Relaxed structures from a DFT study of a Si vacancy near the interface of pseudomorphic Si0.75Ge0.25 on Si(001)

They can include metastable forms and reference structures, such as a clean host or a free molecule. Learned potentials proposed many of the starting structures, and made any amorphous part.

A periodic cell (Ge30Si209), relaxed in r2SCAN:
239
Lattice="12.174 0 0 0 12.174 0 0 0 32.9198" pbc="T T T"
Si 7.917 0.592 0.686
Si 11.564 1.847 0.691
Si 3.041 3.026 0.709
Si 6.684 4.282 0.688
Ge 10.345 5.468 0.712
Si 1.831 6.678 0.707
Si 5.473 7.919 0.704
Ge 9.121 9.127 0.712
Ge 0.629 10.302 0.689
Si 4.272 11.559 0.713
Ge 0.014 0.019 2.09
Si 3.663 1.209 2.084
Ge 7.313 2.437 2.086
Si 10.969 3.626 2.108
Si 2.41 4.844 2.064
Si 6.11 6.103 2.06
Si 9.752 7.302 2.123
Si 1.232 8.474 2.11
Si 4.861 9.732 2.09
Si 8.475 10.972 2.091
Ge 4.253 5.489 3.446
Si 1.866 0.603 3.473
Si 5.474 1.79 3.47
Si 9.165 3.023 3.486
Si 0.605 4.268 3.466
Si 7.914 6.704 3.451
Si 11.582 7.89 3.483
Si 3.044 9.129 3.472
Si 6.674 10.347 3.471
Ge 10.308 11.562 3.505
Si 7.302 8.514 4.809
Si 10.976 9.705 4.842
Si 2.47 10.968 4.835
Si 9.722 1.237 4.909
Ge 1.212 2.427 4.878
Ge 4.872 3.618 4.889
Ge 8.532 4.868 4.871
Si 0.006 6.071 4.866
Si 3.617 7.312 4.851
Si 6.093 12.17 4.856
Si 7.891 0.634 6.248
Si 1.826 6.676 6.236
Ge 5.485 7.875 6.221
Ge 9.142 9.082 6.229
Ge 0.624 10.362 6.237
Si 4.264 11.607 6.218
Si 11.539 1.819 6.287
Si 3.032 3.04 6.297
Si 6.707 4.239 6.287
Si 10.384 5.461 6.268
Si 3.654 1.217 7.641
Si 2.431 4.87 7.637
Si 6.084 6.044 7.648
Si 9.726 7.246 7.641
Si 1.213 8.492 7.597
Ge 4.886 9.776 7.617
Si 0.008 0.022 7.663
Si 7.299 2.424 7.657
Si 10.962 3.646 7.656
Ge 8.551 10.979 7.653
Si 1.837 0.622 9.022
Si 5.463 1.834 9.021
Si 9.132 3.026 9.021
Si 0.618 4.263 9.021
Si 4.261 5.436 9.009
Si 7.909 6.643 9.003
Ge 11.563 7.91 9.023
Ge 3.009 9.133 9.019
Si 6.713 10.345 9.026
Si 10.398 11.583 9.067
Si 9.757 1.232 10.415
Si 1.259 2.455 10.388
Si 4.86 3.64 10.412
Si 8.497 4.838 10.384
Si 0.037 6.073 10.409
Ge 3.654 7.257 10.43
Ge 7.312 8.495 10.408
Si 10.967 9.752 10.441
Si 2.378 10.969 10.402
Ge 6.099 12.169 10.42
Si 7.954 0.62 11.791
Ge 11.615 1.85 11.818
Si 3.04 3.051 11.801
Si 6.691 4.248 11.772
Ge 10.336 5.508 11.766
Si 1.813 6.666 11.829
Si 5.488 7.856 11.823
Si 9.144 9.153 11.8
Si 0.619 10.329 11.811
Ge 4.204 11.517 11.829
Si 7.35 2.446 13.128
Si 3.618 1.221 13.166
Si 2.455 4.87 13.207
Si 6.099 6.052 13.178
Si 9.701 7.33 13.163
Si 1.238 8.503 13.185
Si 8.507 10.963 13.155
Si 0.01 12.141 13.181
Ge 11.02 3.744 13.291
Ge 4.823 9.62 13.286
Si 1.831 0.564 14.534
Ge 5.513 1.789 14.512
Si 7.908 6.695 14.53
Si 10.324 11.581 14.507
Si 9.113 3.09 14.55
Si 4.286 5.448 14.57
Ge 11.541 7.949 14.558
Si 6.715 10.326 14.561
Si 0.71 4.421 14.712
Si 2.966 8.933 14.73
Ge 9.72 1.234 15.912
Ge 1.257 2.438 15.931
Si 4.93 3.627 15.898
Si 8.541 4.904 15.907
Si 7.291 8.496 15.903
Si 10.893 9.803 15.9
Si 2.409 10.902 15.916
Si 6.086 12.125 15.924
Ge 0.164 6.35 16.243
Si 3.562 7.027 16.169
Si 7.881 0.589 17.294
Si 11.569 1.836 17.302
Si 3.131 3.054 17.28
Si 6.729 4.27 17.276
Si 10.344 5.508 17.304
Si 5.47 7.863 17.276
Si 9.102 9.121 17.276
Si 0.555 10.341 17.258
Si 4.243 11.533 17.259
Si 2.592 5.072 18.358
Si 1.069 8.335 18.38
Si 3.678 1.2 18.628
Si 7.323 2.438 18.633
Si 10.981 3.682 18.634
Si 4.837 9.695 18.612
Si 8.491 10.938 18.641
Si 12.156 12.169 18.639
Si 6.131 6.082 18.655
Si 9.696 7.306 18.659
Si 0.722 4.383 19.818
Si 2.939 9.005 19.824
Si 1.83 0.605 19.965
Si 5.496 1.815 19.99
Si 9.154 3.047 19.992
Si 4.277 5.475 19.951
Si 7.912 6.695 20.031
Si 11.549 7.912 19.955
Si 6.66 10.323 19.989
Si 10.327 11.559 19.989
Si 1.253 2.504 21.248
Si 9.74 1.218 21.348
Si 4.869 3.645 21.327
Si 0.02 6.088 21.298
Si 3.633 7.294 21.3
Si 10.951 9.736 21.334
Si 2.402 10.882 21.253
Si 6.085 12.157 21.346
Si 8.533 4.861 21.36
Si 7.286 8.52 21.366
Si 11.597 1.861 22.647
Si 7.913 0.599 22.707
Si 3.042 3.045 22.681
Si 6.692 4.256 22.699
Si 10.376 5.469 22.686
Si 1.825 6.692 22.685
Si 5.448 7.909 22.693
Si 9.129 9.123 22.703
Si 0.609 10.338 22.681
Si 4.23 11.52 22.651
Si 0.017 0.018 24.022
Si 3.634 1.192 24.022
Si 7.298 2.426 24.06
Si 10.968 3.648 24.054
Si 2.433 4.867 24.052
Si 6.075 6.083 24.054
Si 9.75 7.293 24.053
Si 1.217 8.516 24.053
Si 4.857 9.733 24.056
Si 8.528 10.951 24.067
Si 1.825 0.606 25.414
Si 5.462 1.804 25.401
Si 9.133 3.036 25.413
Si 0.613 4.258 25.423
Si 4.256 5.469 25.421
Si 7.914 6.687 25.41
Si 11.569 7.91 25.422
Si 3.038 9.126 25.423
Si 6.691 10.34 25.417
Si 10.364 11.576 25.405
Si 9.744 1.215 26.783
Si 1.22 2.431 26.785
Si 4.862 3.634 26.773
Si 8.519 4.86 26.778
Si 0.001 6.083 26.788
Si 3.65 7.298 26.783
Si 7.308 8.513 26.777
Si 10.965 9.745 26.776
Si 2.433 10.955 26.783
Si 6.081 12.165 26.78
Si 7.91 0.602 28.142
Si 6.69 4.244 28.14
Si 10.344 5.47 28.146
Si 5.481 7.902 28.141
Si 9.134 9.132 28.14
Si 0.612 10.346 28.15
Si 11.569 1.825 28.152
Si 3.046 3.036 28.151
Si 1.828 6.692 28.151
Si 4.258 11.56 28.15
Si 3.654 1.213 29.52
Si 7.301 2.424 29.513
Si 10.957 3.649 29.521
Si 2.438 4.866 29.514
Si 6.08 6.073 29.505
Si 9.736 7.299 29.503
Si 1.222 8.52 29.515
Si 4.874 9.727 29.505
Si 8.521 10.954 29.511
Si 0.005 12.171 29.514
Si 1.829 0.603 30.884
Si 5.478 1.82 30.89
Si 9.126 3.033 30.879
Si 0.616 4.258 30.881
Si 4.259 5.473 30.886
Si 7.904 6.69 30.866
Si 11.564 7.902 30.866
Si 3.056 9.119 30.878
Si 6.693 10.343 30.875
Si 10.351 11.567 30.874
Si 1.221 2.431 32.25
Si 8.498 4.862 32.229
Si 0.02 6.091 32.239
Si 7.277 8.508 32.232
Si 10.953 9.729 32.215
Si 2.474 10.954 32.235
Si 9.743 1.212 32.252
Si 4.861 3.648 32.258
Si 3.652 7.297 32.26
Si 6.089 12.164 32.251

A periodic cell (Ge30Si209, charge +1, net moment 1 μB), relaxed in r2SCAN:
239
Lattice="12.174 0 0 0 12.174 0 0 0 32.9198" pbc="T T T"
Si 7.915 0.592 0.685
Si 11.564 1.846 0.691
Si 3.039 3.025 0.709
Si 6.682 4.28 0.688
Ge 10.344 5.467 0.712
Si 1.83 6.677 0.707
Si 5.471 7.918 0.704
Ge 9.121 9.126 0.711
Ge 0.629 10.302 0.689
Si 4.27 11.558 0.713
Ge 0.015 0.019 2.087
Si 3.661 1.21 2.081
Ge 7.312 2.437 2.082
Si 10.97 3.627 2.104
Si 2.409 4.845 2.062
Si 6.109 6.104 2.057
Si 9.753 7.303 2.119
Si 1.233 8.475 2.108
Si 4.861 9.733 2.087
Si 8.475 10.972 2.087
Ge 4.252 5.494 3.44
Si 7.915 6.709 3.442
Si 1.865 0.606 3.469
Si 5.472 1.795 3.463
Si 9.164 3.026 3.478
Si 0.604 4.272 3.46
Si 11.582 7.893 3.478
Si 3.043 9.133 3.468
Si 6.674 10.351 3.464
Ge 10.308 11.566 3.498
Si 6.092 0.003 4.845
Si 3.618 7.317 4.844
Si 7.303 8.519 4.798
Si 10.977 9.71 4.833
Si 2.471 10.972 4.829
Si 9.723 1.242 4.897
Ge 1.211 2.433 4.87
Ge 4.873 3.625 4.879
Ge 8.535 4.875 4.857
Si 0.008 6.076 4.858
Si 7.89 0.644 6.232
Si 1.826 6.685 6.227
Ge 5.487 7.885 6.209
Ge 9.141 9.089 6.215
Ge 0.622 10.37 6.228
Si 4.265 11.616 6.209
Si 11.537 1.828 6.274
Si 3.032 3.051 6.284
Si 6.71 4.253 6.269
Si 10.384 5.467 6.255
Si 0.003 0.032 7.648
Si 3.657 1.229 7.625
Si 7.305 2.441 7.634
Si 10.961 3.655 7.644
Si 2.433 4.879 7.625
Si 6.088 6.055 7.632
Si 9.729 7.254 7.625
Si 1.214 8.502 7.586
Ge 4.892 9.786 7.606
Ge 8.548 10.989 7.631
Si 1.834 0.638 8.998
Si 5.473 1.858 8.991
Si 9.132 3.039 9.009
Si 0.617 4.274 9.004
Si 4.266 5.448 8.99
Si 7.913 6.652 8.987
Ge 11.561 7.923 9.007
Ge 3.012 9.149 9.002
Si 6.718 10.357 9.014
Si 10.385 11.598 9.046
Ge 6.12 0.028 10.386
Si 9.75 1.244 10.401
Si 1.256 2.466 10.368
Si 4.868 3.654 10.392
Si 8.498 4.852 10.372
Si 0.034 6.085 10.388
Ge 3.661 7.272 10.406
Ge 7.33 8.505 10.391
Si 10.955 9.77 10.413
Si 2.379 10.991 10.374
Si 7.953 0.638 11.791
Ge 11.613 1.852 11.793
Si 3.046 3.062 11.768
Si 6.692 4.258 11.762
Ge 10.338 5.52 11.754
Si 1.815 6.685 11.798
Si 5.497 7.87 11.799
Si 9.153 9.163 11.801
Si 0.603 10.363 11.768
Ge 4.213 11.581 11.772
Si 7.341 2.464 13.134
Si 1.22 8.539 13.116
Si 3.618 1.25 13.153
Si 2.448 4.877 13.161
Si 6.112 6.073 13.165
Si 9.723 7.336 13.165
Ge 4.883 9.702 13.188
Si 8.521 10.978 13.151
Si 0.007 12.154 13.167
Ge 11.007 3.737 13.259
Si 1.826 0.596 14.515
Ge 5.493 1.831 14.523
Si 9.117 3.093 14.549
Si 4.262 5.462 14.538
Si 7.92 6.702 14.538
Si 10.338 11.579 14.509
Ge 11.585 7.942 14.562
Si 2.975 9.113 14.562
Si 6.722 10.357 14.557
Si 0.712 4.384 14.657
Ge 9.721 1.232 15.911
Ge 1.245 2.442 15.925
Si 4.908 3.676 15.926
Si 8.576 4.912 15.914
Si 3.671 7.303 15.859
Si 7.287 8.512 15.894
Si 10.906 9.79 15.898
Si 2.412 10.96 15.9
Si 6.082 12.153 15.922
Ge 0.266 6.288 16.179
Si 0.579 10.328 17.248
Si 7.883 0.59 17.298
Si 11.57 1.819 17.307
Si 3.104 3.042 17.298
Si 6.744 4.277 17.278
Si 10.413 5.499 17.309
Si 5.445 7.889 17.283
Si 9.108 9.118 17.277
Si 4.247 11.541 17.261
Si 1.153 8.384 18.447
Si 3.668 1.192 18.64
Si 7.305 2.431 18.638
Si 2.458 4.851 18.624
Si 6.085 6.072 18.64
Si 9.713 7.293 18.646
Si 4.846 9.718 18.626
Si 8.498 10.935 18.642
Si 12.165 12.151 18.645
Si 10.96 3.647 18.653
Si 2.982 9.023 19.884
Si 1.828 0.583 19.983
Si 5.484 1.81 20
Si 9.13 3.028 20.003
Si 0.625 4.256 19.979
Si 4.256 5.461 19.99
Si 7.897 6.683 20.009
Si 11.572 7.873 19.953
Si 6.674 10.322 19.998
Si 10.336 11.54 19.993
Si 1.223 2.416 21.346
Si 0.002 6.069 21.346
Si 3.635 7.283 21.337
Si 10.966 9.712 21.334
Si 2.408 10.886 21.292
Si 9.735 1.196 21.357
Si 4.865 3.63 21.355
Si 8.516 4.853 21.359
Si 7.29 8.506 21.363
Si 6.083 12.151 21.356
Si 7.91 0.583 22.717
Si 11.565 1.808 22.707
Si 3.039 3.024 22.712
Si 6.691 4.241 22.718
Si 10.348 5.46 22.711
Si 1.821 6.676 22.712
Si 5.46 7.895 22.71
Si 9.135 9.102 22.704
Si 0.607 10.318 22.7
Si 4.24 11.515 22.677
Si 3.638 1.178 24.051
Si 7.301 2.41 24.075
Si 10.955 3.633 24.073
Si 2.429 4.85 24.075
Si 6.076 6.069 24.072
Si 9.738 7.283 24.075
Si 1.214 8.501 24.075
Si 4.861 9.72 24.071
Si 8.528 10.932 24.072
Si 0.001 12.152 24.065
Si 1.822 0.589 25.431
Si 5.468 1.793 25.421
Si 9.128 3.023 25.435
Si 0.605 4.244 25.437
Si 4.254 5.458 25.435
Si 7.908 6.676 25.431
Si 11.562 7.896 25.438
Si 3.038 9.114 25.436
Si 6.694 10.326 25.428
Si 10.351 11.546 25.434
Si 9.74 1.2 26.799
Si 1.216 2.418 26.796
Si 4.863 3.624 26.786
Si 8.515 4.849 26.795
Si 12.17 6.07 26.801
Si 3.648 7.287 26.795
Si 7.303 8.503 26.794
Si 10.957 9.723 26.8
Si 2.433 10.941 26.797
Si 6.085 12.152 26.793
Si 7.908 0.592 28.156
Si 11.566 1.813 28.162
Si 3.043 3.027 28.158
Si 6.687 4.236 28.154
Si 10.341 5.459 28.159
Si 1.824 6.683 28.16
Si 5.476 7.894 28.153
Si 9.127 9.117 28.159
Si 0.61 10.334 28.161
Si 4.259 11.55 28.16
Si 3.653 1.206 29.525
Si 7.298 2.416 29.523
Si 10.955 3.639 29.529
Si 2.436 4.858 29.52
Si 6.077 6.066 29.515
Si 9.732 7.287 29.517
Si 1.22 8.51 29.523
Si 4.872 9.72 29.515
Si 8.52 10.945 29.523
Si 0.004 12.162 29.522
Si 1.828 0.598 30.889
Si 5.474 1.815 30.895
Si 9.124 3.027 30.885
Si 0.615 4.253 30.885
Si 4.255 5.468 30.891
Si 7.9 6.682 30.875
Si 11.562 7.896 30.872
Si 3.053 9.114 30.884
Si 6.691 10.338 30.882
Si 10.35 11.561 30.88
Si 8.496 4.856 32.233
Si 0.019 6.087 32.242
Si 7.276 8.504 32.237
Si 10.953 9.725 32.218
Si 2.474 10.95 32.238
Si 9.743 1.208 32.255
Si 1.221 2.427 32.251
Si 4.859 3.644 32.26
Si 3.651 7.294 32.263
Si 6.087 12.161 32.255

A periodic cell (Ge30Si209, charge +2), relaxed in r2SCAN:
239
Lattice="12.174 0 0 0 12.174 0 0 0 32.9198" pbc="T T T"
Si 7.916 0.592 0.686
Si 11.565 1.846 0.691
Si 3.04 3.025 0.709
Si 6.682 4.28 0.689
Ge 10.345 5.467 0.712
Si 1.831 6.677 0.707
Si 5.471 7.918 0.704
Ge 9.122 9.126 0.711
Ge 0.63 10.301 0.689
Si 4.27 11.558 0.713
Ge 0.016 0.018 2.086
Si 3.661 1.208 2.08
Ge 7.312 2.436 2.081
Si 10.97 3.625 2.104
Si 2.409 4.843 2.061
Si 6.109 6.102 2.056
Si 9.753 7.301 2.118
Si 1.233 8.474 2.107
Si 4.86 9.732 2.086
Si 8.476 10.971 2.085
Ge 4.253 5.489 3.438
Si 7.915 6.703 3.439
Si 1.868 0.601 3.468
Si 5.473 1.79 3.461
Si 9.165 3.021 3.476
Si 0.606 4.267 3.459
Si 11.584 7.887 3.475
Si 3.045 9.128 3.466
Si 6.675 10.346 3.46
Ge 10.311 11.56 3.494
Si 3.617 7.311 4.841
Si 7.302 8.512 4.793
Si 10.979 9.704 4.828
Si 2.473 10.965 4.827
Si 6.093 12.17 4.841
Si 9.725 1.235 4.893
Ge 1.213 2.426 4.868
Ge 4.873 3.618 4.877
Ge 8.535 4.868 4.854
Si 0.008 6.07 4.856
Si 7.893 0.633 6.226
Si 10.385 5.456 6.249
Si 1.828 6.674 6.224
Ge 5.488 7.875 6.204
Ge 9.143 9.076 6.206
Ge 0.625 10.359 6.223
Si 4.27 11.605 6.206
Si 11.539 1.817 6.27
Si 3.035 3.039 6.282
Si 6.712 4.243 6.265
Si 0.005 0.019 7.643
Si 3.66 1.215 7.622
Si 7.308 2.429 7.627
Si 10.962 3.643 7.638
Si 2.434 4.868 7.621
Si 6.088 6.045 7.625
Si 9.73 7.242 7.617
Si 1.216 8.492 7.581
Ge 4.896 9.773 7.603
Ge 8.549 10.973 7.621
Si 1.838 0.62 8.992
Si 5.481 1.841 8.986
Si 9.134 3.024 9.003
Si 0.619 4.258 8.998
Si 4.27 5.433 8.984
Si 7.914 6.639 8.979
Ge 11.562 7.908 8.999
Ge 3.016 9.135 8.996
Si 6.725 10.342 9.011
Si 10.385 11.575 9.033
Ge 6.125 0.01 10.384
Si 9.743 1.217 10.384
Si 1.259 2.447 10.357
Si 4.876 3.637 10.381
Si 8.494 4.839 10.361
Si 0.036 6.07 10.379
Ge 3.666 7.258 10.398
Ge 7.339 8.488 10.39
Si 10.958 9.752 10.408
Si 2.383 10.973 10.372
Ge 10.338 5.505 11.74
Si 7.958 0.619 11.791
Ge 11.611 1.808 11.764
Si 3.056 3.039 11.751
Si 6.694 4.245 11.759
Si 1.819 6.665 11.786
Si 5.502 7.858 11.792
Si 9.164 9.144 11.804
Si 0.605 10.339 11.763
Ge 4.218 11.564 11.767
Si 3.621 1.233 13.146
Si 7.336 2.448 13.128
Si 2.457 4.852 13.136
Si 1.234 8.516 13.111
Ge 10.974 3.684 13.205
Si 6.111 6.063 13.159
Si 9.733 7.31 13.171
Ge 4.891 9.688 13.185
Si 8.531 10.959 13.154
Si 0.01 12.128 13.161
Si 1.833 0.563 14.504
Ge 5.489 1.822 14.519
Si 9.113 3.068 14.543
Si 4.255 5.461 14.53
Si 7.919 6.692 14.538
Si 10.352 11.547 14.514
Si 0.695 4.283 14.566
Ge 11.616 7.912 14.57
Si 2.985 9.097 14.557
Si 6.726 10.349 14.555
Ge 9.724 1.209 15.908
Ge 1.238 2.401 15.905
Si 4.905 3.678 15.913
Si 8.568 4.893 15.905
Si 3.648 7.287 15.871
Si 7.288 8.507 15.894
Si 10.926 9.754 15.916
Si 2.428 10.942 15.898
Si 6.086 12.15 15.919
Ge 0.232 6.105 16.074
Si 7.882 0.591 17.299
Si 11.569 1.806 17.302
Si 3.076 3.084 17.266
Si 6.733 4.282 17.275
Si 10.407 5.473 17.305
Si 5.434 7.907 17.277
Si 9.109 9.114 17.28
Si 0.602 10.318 17.251
Si 4.245 11.57 17.259
Si 3.653 1.23 18.638
Si 7.298 2.438 18.634
Si 2.392 4.901 18.596
Si 6.086 6.093 18.631
Si 9.73 7.291 18.637
Si 1.202 8.514 18.634
Si 4.86 9.75 18.63
Si 8.507 10.94 18.643
Si 10.941 3.628 18.656
Si 12.172 12.147 18.653
Si 1.826 0.607 19.985
Si 5.473 1.833 19.995
Si 9.114 3.031 20.009
Si 0.592 4.281 19.979
Si 4.226 5.517 19.955
Si 7.904 6.695 20.004
Si 11.564 7.882 19.984
Si 3.043 9.1 19.971
Si 6.685 10.341 20.002
Si 10.339 11.546 19.997
Si 1.224 2.437 21.346
Si 4.836 3.659 21.333
Si 2.419 10.947 21.344
Si 9.731 1.205 21.36
Si 8.511 4.866 21.358
Si 12.165 6.081 21.372
Si 3.645 7.305 21.368
Si 7.295 8.518 21.363
Si 10.961 9.734 21.357
Si 6.081 12.173 21.356
Si 7.906 0.6 22.719
Si 11.559 1.83 22.705
Si 3.034 3.048 22.714
Si 6.673 4.268 22.703
Si 10.334 5.471 22.724
Si 1.82 6.693 22.724
Si 5.476 7.909 22.726
Si 9.129 9.117 22.716
Si 0.607 10.338 22.716
Si 4.256 11.552 22.706
Si 0 0.003 24.072
Si 3.641 1.209 24.068
Si 7.288 2.432 24.066
Si 10.949 3.647 24.081
Si 2.427 4.867 24.085
Si 6.079 6.081 24.084
Si 9.733 7.298 24.085
Si 1.214 8.518 24.087
Si 4.865 9.736 24.081
Si 8.522 10.951 24.079
Si 1.822 0.607 25.438
Si 5.471 1.815 25.431
Si 9.117 3.039 25.433
Si 0.601 4.257 25.443
Si 4.255 5.472 25.444
Si 7.908 6.687 25.444
Si 11.56 7.909 25.444
Si 3.041 9.128 25.443
Si 6.695 10.34 25.44
Si 10.346 11.565 25.437
Si 9.731 1.215 26.801
Si 1.213 2.433 26.804
Si 4.863 3.641 26.798
Si 8.515 4.86 26.804
Si 12.168 6.083 26.807
Si 3.648 7.3 26.802
Si 7.301 8.514 26.802
Si 10.955 9.739 26.802
Si 2.432 10.956 26.801
Si 6.082 12.168 26.799
Si 7.906 0.602 28.163
Si 11.561 1.824 28.164
Si 3.042 3.037 28.164
Si 6.688 4.247 28.163
Si 10.342 5.468 28.164
Si 1.824 6.692 28.164
Si 5.476 7.904 28.16
Si 9.128 9.128 28.163
Si 0.609 10.345 28.162
Si 4.257 11.561 28.164
Si 3.651 1.215 29.529
Si 7.297 2.425 29.529
Si 10.954 3.647 29.533
Si 2.435 4.867 29.524
Si 6.076 6.075 29.522
Si 9.732 7.296 29.52
Si 1.219 8.52 29.525
Si 4.87 9.73 29.518
Si 8.518 10.954 29.527
Si 0.001 12.171 29.523
Si 1.826 0.603 30.89
Si 5.474 1.82 30.899
Si 9.124 3.032 30.889
Si 0.615 4.257 30.888
Si 4.256 5.473 30.895
Si 7.902 6.689 30.878
Si 11.563 7.902 30.874
Si 3.053 9.119 30.886
Si 6.69 10.343 30.885
Si 10.35 11.566 30.882
Si 8.496 4.86 32.236
Si 0.019 6.09 32.243
Si 7.275 8.508 32.238
Si 10.953 9.728 32.219
Si 2.472 10.954 32.238
Si 9.743 1.211 32.257
Si 1.22 2.431 32.253
Si 4.857 3.647 32.262
Si 3.65 7.298 32.264
Si 6.086 12.164 32.256

A periodic cell (Ge30Si209, net moment 2 μB), relaxed in r2SCAN:
239
Lattice="12.174 0 0 0 12.174 0 0 0 32.9198" pbc="T T T"
Si 7.913 0.596 0.688
Si 11.561 1.85 0.692
Si 3.036 3.029 0.71
Si 6.679 4.284 0.69
Ge 10.34 5.472 0.713
Si 1.826 6.681 0.708
Si 5.467 7.922 0.706
Ge 9.117 9.13 0.712
Ge 0.625 10.306 0.691
Si 4.267 11.562 0.716
Ge 0.014 0.025 2.091
Si 3.661 1.216 2.084
Ge 7.312 2.443 2.085
Si 10.97 3.633 2.107
Si 2.409 4.85 2.063
Si 6.109 6.109 2.059
Si 9.752 7.309 2.121
Si 1.232 8.481 2.11
Si 4.86 9.738 2.091
Si 8.474 10.977 2.09
Ge 4.251 5.502 3.443
Si 7.914 6.717 3.444
Si 1.865 0.615 3.473
Si 5.472 1.803 3.467
Si 9.164 3.035 3.482
Si 0.604 4.28 3.463
Si 11.582 7.901 3.481
Si 3.042 9.141 3.471
Si 6.673 10.359 3.468
Ge 10.307 11.573 3.502
Si 6.094 0.012 4.849
Si 3.619 7.327 4.848
Si 7.304 8.528 4.802
Si 10.979 9.72 4.838
Si 2.472 10.982 4.834
Si 9.725 1.252 4.902
Ge 1.214 2.443 4.875
Ge 4.876 3.635 4.883
Ge 8.538 4.887 4.861
Si 0.01 6.086 4.862
Si 7.893 0.655 6.237
Si 1.828 6.697 6.232
Ge 5.487 7.898 6.215
Ge 9.143 9.1 6.219
Ge 0.625 10.383 6.234
Si 4.267 11.628 6.214
Si 11.539 1.841 6.281
Si 3.035 3.062 6.29
Si 6.713 4.267 6.272
Si 10.388 5.48 6.26
Si 3.663 1.243 7.632
Si 7.311 2.458 7.636
Si 2.438 4.893 7.631
Si 6.092 6.07 7.637
Si 9.733 7.267 7.631
Si 1.219 8.515 7.594
Ge 4.895 9.8 7.613
Ge 8.553 11 7.636
Si 0.009 0.048 7.657
Si 10.965 3.67 7.652
Si 1.842 0.654 9.008
Si 5.481 1.878 8.996
Si 9.132 3.057 9.015
Si 0.623 4.289 9.012
Si 4.27 5.467 8.998
Si 7.917 6.669 8.991
Ge 11.567 7.938 9.015
Ge 3.017 9.164 9.012
Si 6.723 10.373 9.018
Si 10.391 11.61 9.051
Ge 6.129 0.05 10.388
Si 9.754 1.257 10.402
Si 1.265 2.484 10.38
Si 4.874 3.674 10.399
Si 8.496 4.869 10.38
Si 0.042 6.1 10.397
Ge 3.671 7.29 10.42
Ge 7.332 8.522 10.396
Si 10.969 9.786 10.425
Si 2.391 11.009 10.386
Si 7.962 0.658 11.798
Ge 11.614 1.86 11.794
Si 3.052 3.094 11.782
Si 6.689 4.289 11.776
Ge 10.341 5.533 11.752
Si 1.821 6.704 11.81
Si 5.51 7.896 11.806
Si 9.159 9.181 11.798
Si 0.622 10.372 11.784
Ge 4.234 11.604 11.775
Si 7.336 2.484 13.14
Si 1.254 8.555 13.145
Si 3.627 1.275 13.153
Si 2.458 4.908 13.186
Si 6.095 6.096 13.19
Si 9.73 7.355 13.16
Ge 4.891 9.734 13.192
Si 8.541 10.998 13.158
Si 0.023 12.169 13.176
Ge 11 3.739 13.251
Si 1.839 0.621 14.521
Ge 5.488 1.857 14.535
Si 7.933 6.718 14.529
Ge 11.583 7.97 14.546
Si 10.363 11.585 14.523
Si 9.111 3.102 14.55
Si 0.693 4.377 14.635
Si 4.258 5.521 14.575
Si 3.036 9.133 14.569
Si 6.746 10.378 14.552
Ge 9.724 1.242 15.912
Ge 1.241 2.459 15.936
Si 4.887 3.708 15.935
Si 8.545 4.915 15.919
Si 7.356 8.542 15.892
Si 10.963 9.8 15.931
Si 2.437 10.979 15.897
Si 6.09 12.17 15.923
Si 3.655 7.349 15.977
Ge 0.125 6.242 16.118
Si 5.54 7.931 17.243
Si 0.622 10.396 17.246
Si 7.885 0.602 17.3
Si 11.56 1.843 17.311
Si 3.081 3.101 17.311
Si 6.723 4.288 17.285
Si 10.36 5.496 17.316
Si 9.154 9.14 17.28
Si 4.254 11.569 17.265
Si 1.974 7.004 17.626
Si 3.649 1.227 18.637
Si 7.3 2.44 18.642
Si 6.094 6.1 18.642
Si 4.821 9.702 18.602
Si 8.487 10.939 18.641
Si 12.156 12.164 18.637
Si 10.954 3.661 18.666
Si 2.454 4.931 18.688
Si 9.751 7.318 18.656
Si 2.884 8.868 19.701
Si 1.819 0.567 19.98
Si 5.48 1.8 20.001
Si 9.126 3.028 20.009
Si 0.622 4.245 20.011
Si 4.301 5.43 20.033
Si 7.917 6.691 20.009
Si 11.568 7.878 20.021
Si 6.65 10.309 19.991
Si 10.327 11.538 19.995
Si 2.367 10.779 21.18
Si 3.618 7.273 21.305
Si 10.94 9.706 21.347
Si 6.064 12.133 21.347
Si 9.722 1.189 21.358
Si 1.214 2.395 21.354
Si 4.883 3.604 21.379
Si 8.516 4.855 21.364
Si 12.166 6.061 21.37
Si 7.282 8.503 21.36
Si 4.195 11.462 22.616
Si 7.893 0.574 22.714
Si 11.555 1.797 22.713
Si 3.034 3.007 22.715
Si 6.698 4.232 22.731
Si 10.337 5.451 22.728
Si 1.823 6.665 22.712
Si 5.441 7.895 22.692
Si 9.111 9.106 22.716
Si 0.602 10.306 22.681
Si 3.62 1.137 24.02
Si 7.297 2.398 24.081
Si 10.945 3.62 24.082
Si 2.426 4.838 24.075
Si 6.061 6.067 24.062
Si 9.726 7.282 24.077
Si 1.206 8.494 24.066
Si 4.844 9.712 24.056
Si 8.509 10.931 24.08
Si 0 12.138 24.056
Si 1.814 0.578 25.427
Si 5.449 1.77 25.402
Si 9.12 3.009 25.443
Si 0.599 4.237 25.438
Si 4.248 5.45 25.434
Si 7.892 6.675 25.428
Si 11.555 7.891 25.435
Si 3.028 9.107 25.43
Si 6.673 10.323 25.426
Si 10.345 11.537 25.429
Si 9.738 1.188 26.802
Si 1.212 2.41 26.793
Si 4.853 3.608 26.774
Si 8.504 4.844 26.791
Si 12.163 6.066 26.798
Si 3.64 7.282 26.792
Si 7.289 8.5 26.791
Si 10.949 9.717 26.798
Si 2.425 10.934 26.796
Si 6.071 12.147 26.793
Si 6.676 4.226 28.147
Si 7.901 0.585 28.154
Si 11.562 1.808 28.162
Si 3.037 3.023 28.156
Si 10.331 5.457 28.155
Si 1.817 6.68 28.158
Si 5.466 7.891 28.153
Si 9.117 9.114 28.155
Si 0.602 10.331 28.16
Si 4.248 11.546 28.162
Si 3.647 1.204 29.526
Si 7.294 2.412 29.52
Si 10.95 3.638 29.526
Si 2.431 4.855 29.517
Si 6.069 6.06 29.51
Si 9.724 7.285 29.515
Si 1.214 8.508 29.523
Si 4.865 9.718 29.516
Si 8.513 10.942 29.523
Si 0.001 12.159 29.523
Si 1.823 0.598 30.891
Si 5.47 1.815 30.895
Si 9.119 3.027 30.884
Si 0.609 4.253 30.884
Si 4.25 5.467 30.891
Si 7.893 6.68 30.872
Si 11.555 7.897 30.871
Si 3.047 9.114 30.885
Si 6.684 10.337 30.883
Si 10.344 11.561 30.88
Si 8.493 4.857 32.233
Si 0.016 6.089 32.242
Si 7.271 8.503 32.237
Si 10.949 9.727 32.218
Si 2.47 10.952 32.24
Si 9.74 1.21 32.255
Si 1.217 2.43 32.252
Si 4.856 3.645 32.26
Si 3.648 7.295 32.263
Si 6.084 12.162 32.256
